Relaxed crystal structures

Mg4ZnSe5 (I-4), relaxed in r2SCAN+rVV10:
{"group": "I-4", "cell": {"a": 9.28, "c": 5.875}, "sites": [["Zn", "2a", 0, 0, 0], ["Mg", "8g", 0.2025, 0.3992, -0.0013], ["Se", "8g", 0.0959, 0.1949, 0.2404], ["Se", "2d", 0, 0.5, 0.75]]}
